Relaxed structures from a DFT study of the reaction RuO4 → RuO3* + O* (dissociative adsorption) on bare Cu(111)

They can include metastable forms and reference structures, such as a clean host or a free molecule. Learned potentials proposed many of the starting structures, and made any amorphous part.

A slab (Cu64O4Ru), relaxed in r2SCAN+rVV10 with the first 32 atoms held:
69
Lattice="10.07 0 0 -5.035 8.7209 0 0 0 22.5" pbc="T T F"
Cu 0 1.454 6
Cu 2.518 1.454 6
Cu 5.035 1.454 6
Cu 7.553 1.454 6
Cu -1.259 3.634 6
Cu 1.259 3.634 6
Cu 3.776 3.634 6
Cu 6.294 3.634 6
Cu -2.517 5.814 6
Cu 0 5.814 6
Cu 2.517 5.814 6
Cu 5.035 5.814 6
Cu -3.776 7.994 6
Cu -1.259 7.994 6
Cu 1.259 7.994 6
Cu 3.776 7.994 6
Cu 1.259 0.727 8.056
Cu 3.776 0.727 8.056
Cu 6.294 0.727 8.056
Cu 8.811 0.727 8.056
Cu 0 2.907 8.056
Cu 2.517 2.907 8.056
Cu 5.035 2.907 8.056
Cu 7.552 2.907 8.056
Cu -1.259 5.087 8.056
Cu 1.259 5.087 8.056
Cu 3.776 5.087 8.056
Cu 6.294 5.087 8.056
Cu -2.518 7.267 8.056
Cu 0 7.267 8.056
Cu 2.518 7.267 8.056
Cu 5.035 7.267 8.056
Cu -0.004 0.015 10.11
Cu 2.51 -0.001 10.087
Cu 5.036 0 10.088
Cu 7.548 0.016 10.112
Cu 1.245 2.188 10.119
Cu 3.773 2.188 10.087
Cu 6.302 2.189 10.121
Cu 8.808 2.164 10.09
Cu 0.013 4.371 10.09
Cu 2.502 4.356 10.11
Cu 5.044 4.355 10.112
Cu 7.534 4.371 10.091
Cu -3.767 6.536 10.112
Cu -1.262 6.53 10.12
Cu 1.243 6.536 10.112
Cu 3.772 6.543 10.077
Cu -1.263 3.635 11.975
Cu 2.543 1.439 12.109
Cu 5 1.439 12.11
Cu 3.772 3.639 12.113
Cu 2.531 5.828 12.125
Cu 5.011 5.828 12.125
Cu -3.783 7.996 12.113
Cu -1.264 8.031 12.11
Cu 1.256 7.996 12.115
Cu 3.771 7.976 12.126
Cu 0.016 1.386 12.211
Cu 7.529 1.387 12.214
Cu 1.326 3.654 12.211
Cu 6.219 3.655 12.213
Cu -2.573 5.868 12.213
Cu 0.046 5.868 12.213
O 0.091 2.855 13.522
O 7.447 2.854 13.527
O -1.265 5.205 13.526
Ru -1.264 3.638 14.631
O -1.271 3.638 16.286

A slab (Cu64O4Ru), relaxed in r2SCAN+rVV10 with the first 32 atoms held:
69
Lattice="10.07 0 0 -5.035 8.7209 0 0 0 22.5" pbc="T T F"
Cu 0 1.454 6
Cu 2.518 1.454 6
Cu 5.035 1.454 6
Cu 7.553 1.454 6
Cu -1.259 3.634 6
Cu 1.259 3.634 6
Cu 3.776 3.634 6
Cu 6.294 3.634 6
Cu -2.517 5.814 6
Cu 0 5.814 6
Cu 2.517 5.814 6
Cu 5.035 5.814 6
Cu -3.776 7.994 6
Cu -1.259 7.994 6
Cu 1.259 7.994 6
Cu 3.776 7.994 6
Cu 1.259 0.727 8.056
Cu 3.776 0.727 8.056
Cu 6.294 0.727 8.056
Cu 8.811 0.727 8.056
Cu 0 2.907 8.056
Cu 2.517 2.907 8.056
Cu 5.035 2.907 8.056
Cu 7.552 2.907 8.056
Cu -1.259 5.087 8.056
Cu 1.259 5.087 8.056
Cu 3.776 5.087 8.056
Cu 6.294 5.087 8.056
Cu -2.518 7.267 8.056
Cu 0 7.267 8.056
Cu 2.518 7.267 8.056
Cu 5.035 7.267 8.056
Cu 0 0.003 10.089
Cu 2.511 0.004 10.089
Cu 5.028 0.016 10.105
Cu 7.552 0.016 10.104
Cu 1.256 2.179 10.089
Cu 3.789 2.192 10.148
Cu 6.29 2.167 10.081
Cu 8.792 2.191 10.146
Cu -2.508 4.37 10.081
Cu -0.014 4.353 10.104
Cu 2.524 4.353 10.104
Cu 5.018 4.37 10.081
Cu -1.276 6.539 10.104
Cu 1.254 6.543 10.068
Cu 3.786 6.539 10.104
Cu 6.29 6.524 10.148
Cu 6.287 3.637 11.979
Cu 0.01 1.448 12.131
Cu 2.499 1.448 12.133
Cu 1.254 3.626 12.111
Cu 0.028 5.836 12.102
Cu 2.479 5.836 12.101
Cu -3.781 8.013 12.133
Cu -1.273 8.002 12.113
Cu 1.254 7.959 12.102
Cu 3.78 8.002 12.111
Cu 4.996 1.403 12.224
Cu 7.583 1.402 12.222
Cu -1.199 3.633 12.222
Cu 3.706 3.635 12.223
Cu -2.493 5.873 12.223
Cu 4.998 5.874 12.222
O 6.292 2.066 13.558
O -2.418 4.42 13.558
O 4.935 4.419 13.555
Ru 6.292 3.636 14.649
O 6.297 3.631 16.305

A slab (Cu64O4Ru), relaxed in r2SCAN+rVV10 with the first 32 atoms held:
69
Lattice="10.07 0 0 -5.035 8.7209 0 0 0 22.5" pbc="T T F"
Cu 0 1.454 6
Cu 2.518 1.454 6
Cu 5.035 1.454 6
Cu 7.553 1.454 6
Cu -1.259 3.634 6
Cu 1.259 3.634 6
Cu 3.776 3.634 6
Cu 6.294 3.634 6
Cu -2.517 5.814 6
Cu 0 5.814 6
Cu 2.517 5.814 6
Cu 5.035 5.814 6
Cu -3.776 7.994 6
Cu -1.259 7.994 6
Cu 1.259 7.994 6
Cu 3.776 7.994 6
Cu 1.259 0.727 8.056
Cu 3.776 0.727 8.056
Cu 6.294 0.727 8.056
Cu 8.811 0.727 8.056
Cu 0 2.907 8.056
Cu 2.517 2.907 8.056
Cu 5.035 2.907 8.056
Cu 7.552 2.907 8.056
Cu -1.259 5.087 8.056
Cu 1.259 5.087 8.056
Cu 3.776 5.087 8.056
Cu 6.294 5.087 8.056
Cu -2.518 7.267 8.056
Cu 0 7.267 8.056
Cu 2.518 7.267 8.056
Cu 5.035 7.267 8.056
Cu 2.514 0.002 10.089
Cu 5.032 0.025 10.12
Cu -1.261 2.202 10.109
Cu 1.259 2.182 10.089
Cu 3.782 2.187 10.125
Cu 6.282 2.178 10.079
Cu -2.51 4.372 10.09
Cu -0.017 4.36 10.116
Cu 2.523 4.351 10.115
Cu 5.016 4.374 10.104
Cu -1.272 6.545 10.105
Cu 1.254 6.541 10.077
Cu 3.785 6.538 10.104
Cu 6.29 6.523 10.143
Cu 2.514 8.717 10.075
Cu 5.034 8.719 10.093
Cu 6.326 3.626 12.012
Cu 0.004 1.449 12.13
Cu 2.488 1.438 12.116
Cu 7.574 1.408 12.085
Cu 1.228 3.627 12.124
Cu 0.027 5.834 12.114
Cu 2.482 5.823 12.119
Cu -3.768 8.019 12.13
Cu -1.249 8.016 12.125
Cu 1.261 7.986 12.124
Cu 3.757 8.025 12.114
Cu 5.063 1.42 12.238
Cu -1.241 3.601 12.245
Cu 3.686 3.634 12.206
Cu -2.462 5.867 12.2
Cu 4.976 5.887 12.193
O 5.067 2.986 13.516
O 7.493 4.372 13.567
O 5.119 5.732 14.055
Ru 5.938 4.248 14.689
O 6.07 3.923 16.313

A slab (Cu64O4Ru, net moment 1 μB), relaxed in r2SCAN+rVV10 with the first 32 atoms held:
69
Lattice="10.07 0 0 -5.035 8.7209 0 0 0 22.5" pbc="T T F"
Cu 0 1.454 6
Cu 2.518 1.454 6
Cu 5.035 1.454 6
Cu 7.553 1.454 6
Cu -1.259 3.634 6
Cu 1.259 3.634 6
Cu 3.776 3.634 6
Cu 6.294 3.634 6
Cu -2.517 5.814 6
Cu 0 5.814 6
Cu 2.517 5.814 6
Cu 5.035 5.814 6
Cu -3.776 7.994 6
Cu -1.259 7.994 6
Cu 1.259 7.994 6
Cu 3.776 7.994 6
Cu 1.259 0.727 8.056
Cu 3.776 0.727 8.056
Cu 6.294 0.727 8.056
Cu 8.811 0.727 8.056
Cu 0 2.907 8.056
Cu 2.517 2.907 8.056
Cu 5.035 2.907 8.056
Cu 7.552 2.907 8.056
Cu -1.259 5.087 8.056
Cu 1.259 5.087 8.056
Cu 3.776 5.087 8.056
Cu 6.294 5.087 8.056
Cu -2.518 7.267 8.056
Cu 0 7.267 8.056
Cu 2.518 7.267 8.056
Cu 5.035 7.267 8.056
Cu 2.514 0.001 10.089
Cu 5.032 0.025 10.119
Cu -1.261 2.201 10.109
Cu 1.259 2.182 10.089
Cu 3.783 2.186 10.124
Cu 6.282 2.178 10.079
Cu -2.512 4.37 10.092
Cu -0.019 4.359 10.115
Cu 2.524 4.351 10.116
Cu 5.017 4.374 10.106
Cu -1.274 6.543 10.106
Cu 1.253 6.54 10.077
Cu 3.785 6.537 10.105
Cu 6.289 6.523 10.142
Cu 2.513 8.716 10.075
Cu 5.033 8.72 10.091
Cu 6.329 3.621 12.017
Cu 0.005 1.45 12.13
Cu 2.489 1.44 12.115
Cu 7.575 1.406 12.085
Cu 1.231 3.629 12.124
Cu 0.025 5.833 12.115
Cu 2.48 5.825 12.118
Cu -3.769 8.023 12.126
Cu -1.252 8.014 12.123
Cu 1.26 7.984 12.123
Cu 3.758 8.025 12.114
Cu 5.062 1.414 12.238
Cu -1.238 3.602 12.245
Cu 3.689 3.638 12.204
Cu -2.466 5.867 12.202
Cu 4.978 5.891 12.198
O 5.062 2.977 13.509
O 7.489 4.375 13.557
O 5.098 5.727 14.078
Ru 5.93 4.246 14.692
O 6.085 3.91 16.313

A slab (Cu64O4Ru), relaxed in r2SCAN+rVV10 with the first 32 atoms held:
69
Lattice="10.07 0 0 -5.035 8.7209 0 0 0 22.5" pbc="T T F"
Cu 0 1.454 6
Cu 2.518 1.454 6
Cu 5.035 1.454 6
Cu 7.552 1.454 6
Cu -1.259 3.634 6
Cu 1.259 3.634 6
Cu 3.776 3.634 6
Cu 6.294 3.634 6
Cu -2.518 5.814 6
Cu 0 5.814 6
Cu 2.518 5.814 6
Cu 5.035 5.814 6
Cu -3.776 7.994 6
Cu -1.259 7.994 6
Cu 1.259 7.994 6
Cu 3.776 7.994 6
Cu 1.259 0.727 8.056
Cu 3.776 0.727 8.056
Cu 6.294 0.727 8.056
Cu 8.811 0.727 8.056
Cu 0 2.907 8.056
Cu 2.518 2.907 8.056
Cu 5.035 2.907 8.056
Cu 7.552 2.907 8.056
Cu -1.259 5.087 8.056
Cu 1.259 5.087 8.056
Cu 3.776 5.087 8.056
Cu 6.294 5.087 8.056
Cu -2.518 7.267 8.056
Cu 0 7.267 8.056
Cu 2.518 7.267 8.056
Cu 5.035 7.267 8.056
Cu -0.004 0.007 10.087
Cu 2.525 0.008 10.121
Cu 7.538 0.008 10.119
Cu 1.268 2.175 10.112
Cu 3.757 2.191 10.092
Cu 6.306 2.191 10.09
Cu 8.796 2.176 10.111
Cu 5.032 4.349 10.121
Cu -0.004 4.363 10.078
Cu 2.526 4.355 10.112
Cu 7.536 4.356 10.113
Cu -3.776 6.54 10.088
Cu 3.768 6.54 10.087
Cu -1.263 6.557 10.112
Cu 1.255 6.556 10.111
Cu -0.003 8.704 10.09
Cu 5.032 1.455 11.976
Cu -0.005 1.459 12.113
Cu -1.245 3.647 12.126
Cu 1.235 3.647 12.126
Cu -2.521 5.816 12.116
Cu -0.005 5.795 12.126
Cu 2.511 5.815 12.113
Cu 5.03 5.851 12.111
Cu -3.811 7.98 12.11
Cu 3.802 7.98 12.109
Cu 2.442 1.475 12.213
Cu 7.619 1.473 12.212
Cu 3.72 3.688 12.213
Cu 6.339 3.688 12.214
Cu -1.283 7.928 12.214
Cu 1.275 7.926 12.212
O 3.671 0.673 13.527
O 6.384 0.675 13.523
O 5.028 3.025 13.527
Ru 5.028 1.457 14.632
O 5.028 1.461 16.287

A slab (Cu64O4Ru), relaxed in r2SCAN+rVV10 with the first 32 atoms held:
69
Lattice="10.07 0 0 -5.035 8.7209 0 0 0 22.5" pbc="T T F"
Cu 0 1.454 6
Cu 2.518 1.454 6
Cu 5.035 1.454 6
Cu 7.553 1.454 6
Cu -1.259 3.634 6
Cu 1.259 3.634 6
Cu 3.776 3.634 6
Cu 6.294 3.634 6
Cu -2.517 5.814 6
Cu 0 5.814 6
Cu 2.517 5.814 6
Cu 5.035 5.814 6
Cu -3.776 7.994 6
Cu -1.259 7.994 6
Cu 1.259 7.994 6
Cu 3.776 7.994 6
Cu 1.259 0.727 8.056
Cu 3.776 0.727 8.056
Cu 6.294 0.727 8.056
Cu 8.811 0.727 8.056
Cu 0 2.907 8.056
Cu 2.517 2.907 8.056
Cu 5.035 2.907 8.056
Cu 7.552 2.907 8.056
Cu -1.259 5.087 8.056
Cu 1.259 5.087 8.056
Cu 3.776 5.087 8.056
Cu 6.294 5.087 8.056
Cu -2.518 7.267 8.056
Cu 0 7.267 8.056
Cu 2.518 7.267 8.056
Cu 5.035 7.267 8.056
Cu 10.057 0.008 10.087
Cu -1.247 2.172 10.118
Cu 1.24 2.181 10.096
Cu 3.776 2.186 10.075
Cu 6.293 2.193 10.105
Cu -0.006 4.377 10.092
Cu 2.515 4.364 10.092
Cu 5.043 4.365 10.098
Cu 7.55 4.361 10.101
Cu 1.254 6.549 10.078
Cu 3.791 6.548 10.139
Cu 6.297 6.528 10.091
Cu -2.515 8.716 10.099
Cu -0.029 8.706 10.12
Cu 2.516 8.711 10.098
Cu -1.276 6.556 10.156
Cu -3.8 7.948 12.033
Cu 5.044 1.448 12.104
Cu 7.535 1.44 12.106
Cu 2.553 1.53 12.076
Cu -1.218 3.619 12.104
Cu 3.749 3.646 12.1
Cu 1.256 3.664 12.132
Cu 0.024 5.825 12.122
Cu 2.49 5.83 12.123
Cu 1.254 7.995 12.131
Cu -0.009 1.479 12.228
Cu 6.297 3.546 12.218
Cu -2.447 5.794 12.199
Cu 4.951 5.815 12.201
Cu 3.74 8.006 12.212
Cu -1.257 8.015 12.311
O 6.275 5.08 13.279
O 0.256 0.001 13.575
O -1.933 7.925 14.144
Ru 1.967 0.561 14.263
O 1.977 1.854 15.312

A slab (Cu64O4Ru), relaxed in r2SCAN+rVV10 with the first 32 atoms held:
69
Lattice="10.07 0 0 -5.035 8.7209 0 0 0 22.5" pbc="T T F"
Cu 0 1.454 6
Cu 2.518 1.454 6
Cu 5.035 1.454 6
Cu 7.553 1.454 6
Cu -1.259 3.634 6
Cu 1.259 3.634 6
Cu 3.776 3.634 6
Cu 6.294 3.634 6
Cu -2.517 5.814 6
Cu 0 5.814 6
Cu 2.517 5.814 6
Cu 5.035 5.814 6
Cu -3.776 7.994 6
Cu -1.259 7.994 6
Cu 1.259 7.994 6
Cu 3.776 7.994 6
Cu 1.259 0.727 8.056
Cu 3.776 0.727 8.056
Cu 6.294 0.727 8.056
Cu 8.811 0.727 8.056
Cu 0 2.907 8.056
Cu 2.517 2.907 8.056
Cu 5.035 2.907 8.056
Cu 7.552 2.907 8.056
Cu -1.259 5.087 8.056
Cu 1.259 5.087 8.056
Cu 3.776 5.087 8.056
Cu 6.294 5.087 8.056
Cu -2.518 7.267 8.056
Cu 0 7.267 8.056
Cu 2.518 7.267 8.056
Cu 5.035 7.267 8.056
Cu 2.506 0.021 10.118
Cu 5.032 0.011 10.103
Cu 7.547 0.007 10.082
Cu -1.262 2.199 10.11
Cu 1.266 2.174 10.112
Cu 3.768 2.163 10.084
Cu 6.262 2.187 10.133
Cu -2.508 4.369 10.097
Cu -0.009 4.353 10.106
Cu 2.508 4.366 10.074
Cu 5.066 4.376 10.067
Cu -1.276 6.546 10.096
Cu 1.271 6.528 10.117
Cu 3.773 6.525 10.128
Cu 6.288 6.536 10.137
Cu 5.022 8.719 10.08
Cu 3.867 3.624 11.958
Cu -0.016 1.437 12.117
Cu 7.544 1.407 12.122
Cu 1.215 3.634 12.119
Cu -0.002 5.852 12.114
Cu -3.797 8.022 12.116
Cu -1.273 7.998 12.105
Cu 1.245 8 12.123
Cu 3.762 8.018 12.113
Cu 5.035 1.427 12.244
Cu 2.474 1.455 12.248
Cu -1.213 3.601 12.228
Cu 6.316 3.609 12.167
Cu 2.461 5.831 12.242
Cu -2.522 5.895 12.24
Cu 5.028 5.862 12.226
O -2.512 4.375 13.331
O 3.714 4.994 13.549
O 3.702 2.161 13.637
Ru 2.607 3.59 14.205
O 1.558 3.626 15.486

A slab (Cu64O4Ru, net moment 0.9 μB), relaxed in r2SCAN+rVV10 with the first 32 atoms held:
69
Lattice="10.07 0 0 -5.035 8.7209 0 0 0 22.5" pbc="T T F"
Cu 0 1.454 6
Cu 2.518 1.454 6
Cu 5.035 1.454 6
Cu 7.553 1.454 6
Cu -1.259 3.634 6
Cu 1.259 3.634 6
Cu 3.776 3.634 6
Cu 6.294 3.634 6
Cu -2.517 5.814 6
Cu 0 5.814 6
Cu 2.517 5.814 6
Cu 5.035 5.814 6
Cu -3.776 7.994 6
Cu -1.259 7.994 6
Cu 1.259 7.994 6
Cu 3.776 7.994 6
Cu 1.259 0.727 8.056
Cu 3.776 0.727 8.056
Cu 6.294 0.727 8.056
Cu 8.811 0.727 8.056
Cu 0 2.907 8.056
Cu 2.517 2.907 8.056
Cu 5.035 2.907 8.056
Cu 7.552 2.907 8.056
Cu -1.259 5.087 8.056
Cu 1.259 5.087 8.056
Cu 3.776 5.087 8.056
Cu 6.294 5.087 8.056
Cu -2.518 7.267 8.056
Cu 0 7.267 8.056
Cu 2.518 7.267 8.056
Cu 5.035 7.267 8.056
Cu 2.506 0.021 10.116
Cu 5.031 0.011 10.102
Cu 7.547 0.007 10.082
Cu -1.262 2.199 10.11
Cu 1.266 2.174 10.113
Cu 3.768 2.164 10.085
Cu 6.262 2.186 10.134
Cu -2.507 4.369 10.096
Cu -0.008 4.351 10.106
Cu 2.509 4.367 10.075
Cu 5.067 4.376 10.067
Cu -1.276 6.546 10.095
Cu 1.271 6.528 10.117
Cu 3.773 6.525 10.128
Cu 6.288 6.536 10.137
Cu 5.021 8.719 10.081
Cu 3.872 3.624 11.96
Cu -0.016 1.437 12.118
Cu 7.543 1.407 12.121
Cu 1.215 3.634 12.122
Cu -0.003 5.852 12.114
Cu -3.799 8.019 12.114
Cu -1.274 7.997 12.104
Cu 1.244 8.001 12.121
Cu 3.762 8.019 12.113
Cu 5.034 1.426 12.248
Cu 2.47 1.45 12.245
Cu -1.212 3.602 12.229
Cu 6.318 3.608 12.164
Cu 2.458 5.833 12.239
Cu -2.522 5.895 12.24
Cu 5.027 5.864 12.228
O -2.512 4.374 13.329
O 3.712 5.009 13.542
O 3.698 2.134 13.632
Ru 2.618 3.585 14.199
O 1.558 3.619 15.484

A slab (Cu64O4Ru), relaxed in r2SCAN+rVV10 with the first 32 atoms held:
69
Lattice="10.07 0 0 -5.035 8.7209 0 0 0 22.5" pbc="T T F"
Cu 0 1.454 6
Cu 2.518 1.454 6
Cu 5.035 1.454 6
Cu 7.552 1.454 6
Cu -1.259 3.634 6
Cu 1.259 3.634 6
Cu 3.776 3.634 6
Cu 6.294 3.634 6
Cu -2.518 5.814 6
Cu 0 5.814 6
Cu 2.518 5.814 6
Cu 5.035 5.814 6
Cu -3.776 7.994 6
Cu -1.259 7.994 6
Cu 1.259 7.994 6
Cu 3.776 7.994 6
Cu 1.259 0.727 8.056
Cu 3.776 0.727 8.056
Cu 6.294 0.727 8.056
Cu 8.811 0.727 8.056
Cu 0 2.907 8.056
Cu 2.518 2.907 8.056
Cu 5.035 2.907 8.056
Cu 7.552 2.907 8.056
Cu -1.259 5.087 8.056
Cu 1.259 5.087 8.056
Cu 3.776 5.087 8.056
Cu 6.294 5.087 8.056
Cu -2.518 7.267 8.056
Cu 0 7.267 8.056
Cu 2.518 7.267 8.056
Cu 5.035 7.267 8.056
Cu 7.546 0.015 10.115
Cu 1.265 2.2 10.116
Cu 3.778 2.19 10.088
Cu 6.303 2.188 10.114
Cu 8.804 2.17 10.094
Cu -0.009 4.322 10.079
Cu -2.516 4.377 10.136
Cu 2.505 4.379 10.119
Cu 5.049 4.356 10.116
Cu -3.768 6.539 10.109
Cu 1.261 6.545 10.072
Cu 3.749 6.531 10.108
Cu -1.274 6.551 10.081
Cu -5.033 8.72 10.077
Cu -2.501 8.717 10.118
Cu -0.009 8.719 10.112
Cu -0.053 5.747 11.962
Cu 0.041 1.43 12.112
Cu 2.526 1.467 12.13
Cu 5.003 1.47 12.113
Cu 3.777 3.643 12.107
Cu 5.024 5.84 12.113
Cu -3.791 8.018 12.118
Cu 1.284 8.026 12.126
Cu 3.804 7.996 12.114
Cu 7.561 1.386 12.213
Cu -1.222 3.602 12.156
Cu 1.278 3.607 12.23
Cu 6.221 3.69 12.233
Cu -2.551 5.862 12.222
Cu 2.552 5.855 12.237
Cu -1.247 8.038 12.248
O 7.545 2.908 13.292
O 1.234 5.186 13.562
O -1.222 6.585 13.619
Ru 0.552 6.843 14.209
O 1.112 7.722 15.496

A slab (Cu64O4Ru, net moment 0.9 μB), relaxed in r2SCAN+rVV10 with the first 32 atoms held:
69
Lattice="10.07 0 0 -5.035 8.7209 0 0 0 22.5" pbc="T T F"
Cu 0 1.454 6
Cu 2.518 1.454 6
Cu 5.035 1.454 6
Cu 7.552 1.454 6
Cu -1.259 3.634 6
Cu 1.259 3.634 6
Cu 3.776 3.634 6
Cu 6.294 3.634 6
Cu -2.518 5.814 6
Cu 0 5.814 6
Cu 2.518 5.814 6
Cu 5.035 5.814 6
Cu -3.776 7.994 6
Cu -1.259 7.994 6
Cu 1.259 7.994 6
Cu 3.776 7.994 6
Cu 1.259 0.727 8.056
Cu 3.776 0.727 8.056
Cu 6.294 0.727 8.056
Cu 8.811 0.727 8.056
Cu 0 2.907 8.056
Cu 2.518 2.907 8.056
Cu 5.035 2.907 8.056
Cu 7.552 2.907 8.056
Cu -1.259 5.087 8.056
Cu 1.259 5.087 8.056
Cu 3.776 5.087 8.056
Cu 6.294 5.087 8.056
Cu -2.518 7.267 8.056
Cu 0 7.267 8.056
Cu 2.518 7.267 8.056
Cu 5.035 7.267 8.056
Cu 7.545 0.015 10.115
Cu 1.264 2.2 10.116
Cu 3.779 2.189 10.088
Cu 6.303 2.188 10.114
Cu 8.804 2.169 10.093
Cu -0.008 4.322 10.079
Cu -2.515 4.377 10.137
Cu 2.505 4.379 10.12
Cu 5.05 4.356 10.116
Cu -3.767 6.539 10.108
Cu 1.261 6.544 10.074
Cu 3.75 6.531 10.107
Cu -1.274 6.55 10.082
Cu -5.033 8.719 10.077
Cu -2.5 8.718 10.116
Cu -0.009 8.718 10.112
Cu -0.056 5.742 11.966
Cu 0.041 1.43 12.112
Cu 2.526 1.469 12.128
Cu 5.003 1.471 12.113
Cu 3.778 3.643 12.106
Cu 5.026 5.84 12.111
Cu -3.792 8.019 12.117
Cu 1.284 8.027 12.128
Cu 3.804 7.996 12.115
Cu 7.561 1.385 12.212
Cu -1.222 3.599 12.153
Cu 1.279 3.605 12.231
Cu 6.222 3.69 12.234
Cu -2.551 5.862 12.226
Cu 2.555 5.857 12.235
Cu -1.249 8.045 12.246
O 7.547 2.907 13.29
O 1.252 5.174 13.557
O -1.231 6.599 13.609
Ru 0.558 6.832 14.202
O 1.105 7.728 15.495
